Relaxed surfaces of CdAlBiTe (Pmn21)

Miller indices refer to the conventional cell with roughly a = 4.5 Å, b = 9.1 Å, c = 6.4 Å. A slab's termination, or an adsorbate's site, needn't be the most stable one. Unless it was free, the lattice is the bulk crystal's, which may come from another functional.

A (010) slab (4 Al, 4 Bi, 4 Cd and 4 Te atoms), relaxed in r2SCAN+rVV10:
16
Lattice="4.5107 0 0 0 6.452 0 0 0 30.2969" pbc="T T F"
Te 0 1.383 7.069
Cd 2.255 2.865 7.862
Al 0 0.187 9.418
Bi 2.255 5.088 9.596
Bi 0 1.825 11.632
Al 2.255 3.389 11.743
Cd 0 0.004 13.812
Te 2.255 4.733 14.029
Te 0 1.507 16.268
Cd 2.255 3.23 16.485
Al 0 0.163 18.554
Bi 2.255 5.051 18.665
Bi 0 1.862 20.7
Al 2.255 3.413 20.879
Cd 0 6.091 22.435
Te 2.255 4.609 23.228
